Relaxed structures: Ima2 Sr2In2O5(100) on P3121 Te(10-10)

3 cells of Sr2In2O5(100) on 4 of Te(10-10), with [001] along [0001]; the film is strained by +2.2% and −1.7% in the plane and +0.1% along its normal. The learned potential PET-MAD placed the film on the substrate, for up to three pairs of terminations. DFT then relaxed up to 6 Å on each side of the interface, with the rest of the substrate held and the rest of the film rigid, and the same atoms of each slab alone.

The interface (36 In, 90 O, 36 Sr and 72 Te atoms), relaxed in r2SCAN+rVV10:
234
Lattice="0 5.9503 0 -17.8663 0 0 0 0 60.48" pbc="T T F"
Te -15.118 5.838 6.876
Te -10.651 5.838 6.876
Te -6.184 5.838 6.876
Te -1.718 5.838 6.876
Te -16.798 1.902 7.789
Te -12.331 1.902 7.789
Te -7.864 1.902 7.789
Te -3.398 1.902 7.789
Te -15.049 3.876 8.901
Te -10.583 3.876 8.901
Te -6.116 3.876 8.901
Te -1.65 3.876 8.901
Te -17.294 5.936 10.797
Te -12.827 5.936 10.797
Te -8.361 5.936 10.797
Te -3.894 5.936 10.797
Te -14.585 1.983 11.81
Te -10.118 1.983 11.81
Te -5.651 1.983 11.81
Te -1.185 1.983 11.81
Te -17.274 3.967 12.836
Te -12.807 3.967 12.836
Te -8.341 3.967 12.836
Te -3.874 3.967 12.836
Te -15.041 0 14.652
Te -10.574 0 14.652
Te -6.107 0 14.652
Te -1.641 0 14.652
Te -16.818 1.983 15.678
Te -12.351 1.983 15.678
Te -7.885 1.983 15.678
Te -3.418 1.983 15.678
Te -15.041 3.967 16.704
Te -10.574 3.967 16.704
Te -6.107 3.967 16.704
Te -1.641 3.967 16.704
Te -17.274 0 18.52
Te -12.807 0 18.52
Te -8.341 0 18.52
Te -3.874 0 18.52
Te -14.585 1.983 19.546
Te -10.118 1.983 19.546
Te -5.651 1.983 19.546
Te -1.185 1.983 19.546
Te -17.274 3.967 20.572
Te -12.807 3.967 20.572
Te -8.341 3.967 20.572
Te -3.874 3.967 20.572
Te -15.041 0 22.388
Te -10.574 0 22.388
Te -6.107 0 22.388
Te -1.641 0 22.388
Te -16.818 1.983 23.414
Te -12.351 1.983 23.414
Te -7.885 1.983 23.414
Te -3.418 1.983 23.414
Te -6.139 3.974 24.426
Te -1.6 3.975 24.391
Te -10.565 4.003 24.516
Te -14.808 4.178 24.682
Te -17.102 0.141 25.658
Te -12.878 5.457 26.429
Te -3.402 5.902 26.447
Te -8.43 5.605 26.568
Te -1.117 1.836 27.091
Te -10.048 1.769 27.4
Te -5.085 2.086 27.41
Te -14.623 1.124 28.007
Te -16.923 3.942 27.979
In -17.653 0.403 29.271
Te -8.354 3.98 29.282
Te -2.94 4.328 29.325
In -5.293 0.281 29.428
In -11.766 1.085 29.491
Te -13.548 3.738 29.494
O -1.764 5.769 29.9
O -7.027 5.311 30.058
O -12.607 5.266 30.318
O -16.985 1.039 31.095
O -14.692 3.551 31.078
O -2.962 3.552 31.145
O -8.489 3.361 31.242
O -5.036 1.107 31.281
O -10.764 1.237 31.274
Sr -8.338 0.826 31.618
Sr -5.601 3.556 31.627
Sr -14.437 0.767 31.651
Sr -17.201 3.597 31.656
Sr -11.067 3.762 31.75
Sr -2.585 1.021 31.808
O -12.936 2.203 33.112
O -0.799 5.169 33.08
O -0.97 2.295 33.193
O -6.736 5.146 33.204
O -12.738 5.219 33.243
O -6.958 2.182 33.273
In -17.314 0.801 33.371
In -11.307 0.869 33.372
In -14.275 3.782 33.412
In -2.43 3.87 33.434
In -5.368 0.812 33.458
In -8.342 3.787 33.485
O -15.693 5.358 33.462
O -9.7 5.408 33.47
O -15.912 2.395 33.575
O -4.007 2.477 33.686
O -3.683 5.511 33.684
O -9.986 2.478 33.813
Sr -14.154 0.93 35.087
Sr -8.241 0.961 35.12
Sr -17.413 3.913 35.093
Sr -5.49 3.941 35.134
Sr -2.263 1.04 35.184
Sr -11.462 3.991 35.166
O -17.734 0.585 35.6
O -11.779 0.585 35.6
O -5.823 0.585 35.6
O -13.84 3.55 35.602
O -7.885 3.55 35.602
O -1.929 3.55 35.602
O -14.987 0.222 37.378
O -9.032 0.222 37.378
O -3.076 0.222 37.378
In -16.912 1.099 37.378
In -10.956 1.099 37.378
In -5.001 1.099 37.378
O -16.585 3.192 37.377
O -10.629 3.192 37.377
O -4.674 3.192 37.377
In -14.66 4.08 37.378
In -8.705 4.08 37.378
In -2.75 4.08 37.378
O -17.738 0.58 39.152
O -11.782 0.58 39.152
O -5.827 0.58 39.152
O -13.839 3.546 39.152
O -7.883 3.546 39.152
O -1.928 3.546 39.152
Sr -14.17 0.942 39.648
Sr -8.215 0.942 39.648
Sr -2.26 0.942 39.648
Sr -17.405 3.896 39.645
Sr -11.449 3.896 39.645
Sr -5.494 3.896 39.645
O -15.832 2.344 41.085
O -9.877 2.344 41.085
O -3.922 2.344 41.085
O -15.765 5.313 41.083
O -9.809 5.313 41.083
O -3.854 5.313 41.083
In -17.283 0.833 41.346
In -11.327 0.833 41.346
In -5.372 0.833 41.346
In -14.305 3.809 41.345
In -8.35 3.809 41.345
In -2.394 3.809 41.345
O -12.791 2.333 41.607
O -6.836 2.333 41.607
O -0.88 2.333 41.607
O -12.851 5.316 41.608
O -6.895 5.316 41.608
O -0.94 5.316 41.608
Sr -14.428 0.919 43.046
Sr -8.473 0.919 43.046
Sr -2.517 0.919 43.046
Sr -17.15 3.909 43.044
Sr -11.195 3.909 43.044
Sr -5.239 3.909 43.044
O -16.818 0.575 43.539
O -10.862 0.575 43.539
O -4.907 0.575 43.539
O -14.756 3.561 43.538
O -8.801 3.561 43.538
O -2.846 3.561 43.538
O -13.607 0.217 45.315
O -7.652 0.217 45.315
O -1.696 0.217 45.315
In -17.638 1.105 45.316
In -11.683 1.105 45.316
In -5.727 1.105 45.316
O -12.009 3.197 45.315
O -6.054 3.197 45.315
O -0.099 3.197 45.315
In -13.934 4.074 45.315
In -7.978 4.074 45.315
In -2.023 4.074 45.315
O -16.816 0.571 47.089
O -10.861 0.571 47.089
O -4.905 0.571 47.089
O -14.76 3.555 47.09
O -8.805 3.555 47.09
O -2.849 3.555 47.09
Sr -14.427 0.921 47.583
Sr -8.472 0.921 47.583
Sr -2.516 0.921 47.583
Sr -17.148 3.917 47.586
Sr -11.193 3.917 47.586
Sr -5.237 3.917 47.586
O -12.801 2.326 48.917
O -6.845 2.326 48.917
O -0.89 2.326 48.917
O -12.811 5.29 48.996
O -6.856 5.29 48.996
O -0.9 5.29 48.996
In -17.312 0.853 49.208
In -11.357 0.853 49.208
In -5.402 0.853 49.208
In -14.328 3.827 49.341
In -8.372 3.827 49.341
In -2.417 3.827 49.341
O -15.91 2.371 49.543
O -9.954 2.371 49.543
O -3.999 2.371 49.543
O -15.798 5.36 49.535
O -9.843 5.36 49.535
O -3.887 5.36 49.535
Sr -17.498 3.922 50.898
Sr -11.543 3.922 50.898
Sr -5.587 3.922 50.898
Sr -14.247 1.09 51.169
Sr -8.292 1.09 51.169
Sr -2.337 1.09 51.169
O -13.835 3.511 51.355
O -7.88 3.511 51.355
O -1.925 3.511 51.355
O -17.821 0.562 51.536
O -11.866 0.562 51.536
O -5.91 0.562 51.536
In -16.898 0.856 53.252
In -10.943 0.856 53.252
In -4.987 0.856 53.252
O -15.022 0.938 53.569
O -9.067 0.938 53.569
O -3.111 0.938 53.569

The strained slab of Ima2 Sr2In2O5(100) alone (36 In, 90 O and 36 Sr atoms), relaxed in r2SCAN+rVV10:
162
Lattice="0 5.9503 0 -17.8663 0 0 0 0 38.4" pbc="T T F"
O -2.296 0.625 7.28
O -5.884 4.871 7.343
In -4.128 5.702 7.547
O -12.285 5.236 7.752
In -10.505 0.046 7.86
O -9.626 1.771 8.042
In -1.053 5.539 8.562
Sr -7.531 0.553 8.694
O -17.146 0.593 8.802
O -2.819 4.333 8.826
O -4.973 1.175 8.933
Sr -14.155 0.068 9.05
O -14.626 3.632 8.995
O -9.269 4.714 8.985
Sr -11.476 3.284 9.089
Sr -2.745 1.999 9.212
Sr -16.811 3.164 9.286
Sr -5.644 3.57 9.315
O -12.952 1.826 10.646
O -0.732 5.026 10.623
O -7.109 2.242 10.702
O -12.595 4.954 10.834
O -6.747 5.197 10.762
O -1.004 2.22 10.856
In -8.572 3.914 10.934
In -17.259 0.669 11.114
In -5.393 0.909 11.117
In -14.23 3.565 11.063
In -11.267 0.686 11.228
O -10.12 2.467 11.259
O -4.096 2.691 11.255
In -2.491 4.078 11.261
O -15.709 5.191 11.349
O -15.928 2.253 11.386
O -3.72 5.678 11.555
O -9.741 5.383 11.821
Sr -14.215 0.747 12.693
Sr -8.275 1.098 12.728
Sr -17.367 3.787 12.723
Sr -2.288 1.164 12.848
Sr -11.457 3.874 12.815
Sr -5.648 4.055 12.807
O -17.794 0.61 13.268
O -11.838 0.61 13.268
O -5.883 0.61 13.268
O -13.9 3.574 13.27
O -7.944 3.574 13.27
O -1.989 3.574 13.27
O -15.047 0.247 15.046
O -9.091 0.247 15.046
O -3.136 0.247 15.046
In -16.971 1.124 15.046
In -11.016 1.124 15.046
In -5.06 1.124 15.046
O -16.644 3.217 15.046
O -10.689 3.217 15.046
O -4.734 3.217 15.046
In -14.72 4.105 15.046
In -8.765 4.105 15.046
In -2.809 4.105 15.046
O -17.797 0.604 16.821
O -11.842 0.604 16.821
O -5.886 0.604 16.821
O -13.898 3.571 16.82
O -7.943 3.571 16.82
O -1.987 3.571 16.82
Sr -14.23 0.966 17.316
Sr -8.275 0.966 17.316
Sr -2.319 0.966 17.316
Sr -17.464 3.921 17.314
Sr -11.509 3.921 17.314
Sr -5.553 3.921 17.314
O -15.892 2.369 18.754
O -9.937 2.369 18.754
O -3.981 2.369 18.754
O -15.824 5.338 18.751
O -9.869 5.338 18.751
O -3.913 5.338 18.751
In -17.342 0.857 19.014
In -11.387 0.857 19.014
In -5.431 0.857 19.014
In -14.365 3.834 19.013
In -8.409 3.834 19.013
In -2.454 3.834 19.013
O -12.851 2.358 19.275
O -6.895 2.358 19.275
O -0.94 2.358 19.275
O -12.91 5.341 19.276
O -6.955 5.341 19.276
O -0.999 5.341 19.276
Sr -14.488 0.944 20.714
Sr -8.532 0.944 20.714
Sr -2.577 0.944 20.714
Sr -17.21 3.934 20.713
Sr -11.254 3.934 20.713
Sr -5.299 3.934 20.713
O -16.877 0.599 21.208
O -10.922 0.599 21.208
O -4.966 0.599 21.208
O -14.816 3.585 21.206
O -8.861 3.585 21.206
O -2.905 3.585 21.206
O -13.667 0.242 22.983
O -7.711 0.242 22.983
O -1.756 0.242 22.983
In -17.698 1.13 22.984
In -11.742 1.13 22.984
In -5.787 1.13 22.984
O -12.069 3.222 22.983
O -6.114 3.222 22.983
O -0.158 3.222 22.983
In -13.993 4.099 22.983
In -8.038 4.099 22.983
In -2.083 4.099 22.983
O -16.876 0.596 24.758
O -10.92 0.596 24.758
O -4.965 0.596 24.758
O -14.819 3.579 24.758
O -8.864 3.579 24.758
O -2.909 3.579 24.758
Sr -14.487 0.946 25.251
Sr -8.531 0.946 25.251
Sr -2.576 0.946 25.251
Sr -17.208 3.942 25.254
Sr -11.252 3.942 25.254
Sr -5.297 3.942 25.254
O -12.861 2.351 26.585
O -6.905 2.351 26.585
O -0.95 2.351 26.585
O -12.87 5.315 26.664
O -6.915 5.315 26.664
O -0.96 5.315 26.664
In -17.372 0.877 26.877
In -11.416 0.877 26.877
In -5.461 0.877 26.877
In -14.387 3.852 27.009
In -8.432 3.852 27.009
In -2.476 3.852 27.009
O -15.969 2.396 27.211
O -10.014 2.396 27.211
O -4.058 2.396 27.211
O -15.858 5.385 27.204
O -9.903 5.385 27.204
O -3.947 5.385 27.204
Sr -17.558 3.946 28.566
Sr -11.602 3.946 28.566
Sr -5.647 3.946 28.566
Sr -14.307 1.115 28.837
Sr -8.351 1.115 28.837
Sr -2.396 1.115 28.837
O -13.895 3.535 29.024
O -7.939 3.535 29.024
O -1.984 3.535 29.024
O -11.925 0.587 29.204
O -5.97 0.587 29.204
O -0.014 0.587 29.204
In -16.958 0.88 30.921
In -11.002 0.88 30.921
In -5.047 0.88 30.921
O -15.082 0.962 31.238
O -9.126 0.962 31.238
O -3.171 0.962 31.238
